Relaxed structures: Fm-3m Pt(111) on Pm-3m LiTl(100)

5 cells of Pt(111) on 3 of LiTl(100), with [1-21] along [011]; the film is strained by +4.6% and +0.6% in the plane and −3.1% along its normal. The learned potential PET-MAD placed the film on the substrate, for up to three pairs of terminations. DFT then relaxed up to 6 Å on each side of the interface, with the rest of the substrate held and the rest of the film rigid, and the same atoms of each slab alone.

The interface (12 Li, 30 Pt and 12 Tl atoms), relaxed in r2SCAN+rVV10:
54
Lattice="3.4298 3.4298 0 -6.8595 3.4298 0 0 0 38.4" pbc="T T F"
Tl -1.715 1.702 6.862
Tl -5.145 5.132 6.862
Tl -1.715 5.132 6.862
Li -3.428 3.425 8.733
Li 0.002 3.425 8.733
Li -3.428 6.855 8.733
Tl -1.719 1.711 10.302
Tl 1.71 1.711 10.302
Tl -1.719 5.141 10.302
Li 0 0 12.011
Li -3.43 3.43 12.011
Li 0 3.43 12.011
Tl -1.715 1.715 13.726
Tl 1.715 1.715 13.726
Tl -1.715 5.145 13.726
Li 0.01 3.436 15.363
Li -3.3 6.727 15.634
Li -3.566 3.596 15.653
Tl -1.728 1.731 16.677
Tl -5.278 4.698 17.983
Tl -2.239 5.085 18.074
Li -0.259 3.221 18.588
Li -3.121 2.53 18.728
Li 2.496 3.783 18.731
Pt 1.25 2.611 20.545
Pt -1.493 1.962 20.595
Pt -6.243 3.319 20.583
Pt -3.563 4.065 20.593
Pt -0.829 4.699 20.567
Pt -3.083 2.451 22.817
Pt -0.317 3.134 22.811
Pt 2.417 3.804 22.809
Pt -5.136 4.503 22.845
Pt -2.386 5.19 22.846
Pt 0.131 1.557 25.012
Pt -4.657 2.925 25.021
Pt -1.912 3.607 25.011
Pt 0.828 4.302 25
Pt -3.98 5.676 25.019
Pt -1.446 2.044 27.176
Pt 1.298 2.73 27.176
Pt -6.248 3.416 27.176
Pt -3.504 4.102 27.176
Pt -0.76 4.788 27.176
Pt -3.027 2.521 29.349
Pt -0.283 3.207 29.349
Pt 2.461 3.893 29.349
Pt -5.085 4.579 29.349
Pt -2.341 5.265 29.349
Pt 0.196 1.627 31.563
Pt -4.606 2.999 31.563
Pt -1.862 3.685 31.563
Pt 0.881 4.371 31.563
Pt -3.92 5.743 31.563

The slab of Pm-3m LiTl(100) alone (12 Li and 12 Tl atoms), relaxed in r2SCAN+rVV10:
24
Lattice="3.4298 3.4298 0 -6.8595 3.4298 0 0 0 25.6" pbc="T T F"
Tl -1.715 1.702 6.945
Tl -5.145 5.132 6.945
Tl -1.715 5.132 6.945
Li -3.428 3.425 8.816
Li 0.002 3.425 8.816
Li -3.428 6.855 8.816
Tl -1.719 1.711 10.385
Tl 1.71 1.711 10.385
Tl -1.719 5.141 10.385
Li 0 0 12.095
Li -3.43 3.43 12.095
Li 0 3.43 12.095
Tl -1.715 1.715 13.809
Tl 1.715 1.715 13.809
Tl -1.715 5.145 13.809
Li -0.002 0.002 15.468
Li -3.431 3.432 15.468
Li -0.002 3.432 15.468
Tl -1.722 1.717 17.184
Tl 1.708 1.717 17.184
Tl -1.722 5.146 17.184
Li -0.007 0.004 18.655
Li -3.436 3.434 18.655
Li -0.007 3.434 18.655

The strained slab of Fm-3m Pt(111) alone (30 Pt atoms), relaxed in r2SCAN+rVV10:
30
Lattice="3.4298 3.4298 0 -6.8595 3.4298 0 0 0 24" pbc="T T F"
Pt -1.484 1.942 6.559
Pt 1.259 2.63 6.559
Pt -6.286 3.315 6.559
Pt -3.542 4 6.56
Pt -0.798 4.687 6.559
Pt -3.068 2.424 8.766
Pt -0.324 3.109 8.766
Pt 2.42 3.795 8.766
Pt -5.125 4.482 8.765
Pt -2.381 5.168 8.766
Pt 0.15 1.536 10.929
Pt -4.652 2.908 10.929
Pt -1.908 3.594 10.929
Pt 0.836 4.28 10.929
Pt -3.966 5.652 10.929
Pt -1.431 2.022 13.089
Pt 1.313 2.707 13.089
Pt -6.233 3.393 13.089
Pt -3.489 4.079 13.089
Pt -0.745 4.765 13.089
Pt -3.012 2.498 15.262
Pt -0.268 3.184 15.262
Pt 2.476 3.87 15.262
Pt -5.07 4.556 15.262
Pt -2.326 5.242 15.262
Pt 0.211 1.605 17.476
Pt -4.591 2.976 17.476
Pt -1.847 3.662 17.476
Pt 0.897 4.348 17.476
Pt -3.905 5.72 17.476

The interface (12 Li, 30 Pt and 12 Tl atoms), relaxed in r2SCAN+rVV10:
54
Lattice="3.4298 3.4298 0 -6.8595 3.4298 0 0 0 38.4" pbc="T T F"
Li -3.439 3.428 6.692
Li -0.009 3.428 6.692
Li 3.42 3.428 6.692
Tl -1.722 1.714 8.159
Tl 1.707 1.714 8.159
Tl -1.722 5.144 8.159
Li -0.002 0.002 9.872
Li -3.431 3.432 9.872
Li -0.001 3.432 9.872
Tl -1.715 1.715 11.532
Tl 1.715 1.715 11.532
Tl -1.715 5.145 11.532
Li 0 0 13.247
Li -3.43 3.43 13.247
Li 0 3.43 13.247
Tl -1.724 1.705 14.943
Tl 1.699 1.702 14.941
Tl -1.712 5.153 14.935
Li -0.032 3.426 16.631
Li -3.416 3.454 16.647
Li -3.448 6.817 16.636
Tl -1.746 1.624 18.433
Tl 1.605 1.68 18.442
Tl -1.648 5.205 18.457
Pt -0.446 2.209 20.733
Pt 2.266 2.934 20.74
Pt -5.312 3.532 20.706
Pt 0.147 4.923 20.709
Pt -2.609 4.202 20.76
Pt -0.011 0.62 22.977
Pt -2.074 2.659 22.963
Pt 0.665 3.373 22.974
Pt -4.153 4.737 22.967
Pt -1.401 5.41 22.966
Pt -3.665 3.15 25.145
Pt -1.603 1.097 25.159
Pt 1.141 1.783 25.159
Pt -0.922 3.838 25.158
Pt -2.978 5.893 25.156
Pt -0.446 2.274 27.32
Pt 2.298 2.96 27.32
Pt -5.248 3.646 27.32
Pt -2.504 4.332 27.32
Pt 0.24 5.018 27.32
Pt 0.031 0.693 29.494
Pt -2.027 2.751 29.494
Pt 0.717 3.437 29.494
Pt -4.085 4.809 29.494
Pt -1.341 5.495 29.494
Pt -1.548 1.171 31.708
Pt 1.196 1.857 31.708
Pt -3.606 3.229 31.708
Pt -0.862 3.915 31.708
Pt -2.92 5.973 31.708

The slab of Pm-3m LiTl(100) alone (12 Li and 12 Tl atoms), relaxed in r2SCAN+rVV10:
24
Lattice="3.4298 3.4298 0 -6.8595 3.4298 0 0 0 25.6" pbc="T T F"
Li -3.439 3.428 6.943
Li -0.009 3.428 6.943
Li 3.42 3.428 6.943
Tl -1.722 1.714 8.411
Tl 1.707 1.714 8.411
Tl -1.722 5.144 8.411
Li -0.002 0.002 10.123
Li -3.431 3.432 10.123
Li -0.001 3.432 10.123
Tl -1.715 1.715 11.784
Tl 1.715 1.715 11.784
Tl -1.715 5.145 11.784
Li 0 0 13.499
Li -3.43 3.43 13.499
Li 0 3.43 13.499
Tl -1.716 1.712 15.213
Tl -5.146 5.142 15.213
Tl -1.716 5.142 15.213
Li -3.432 3.426 16.781
Li -0.002 3.426 16.781
Li -3.432 6.856 16.781
Tl -1.722 1.709 18.657
Tl 1.708 1.709 18.657
Tl -1.722 5.139 18.657
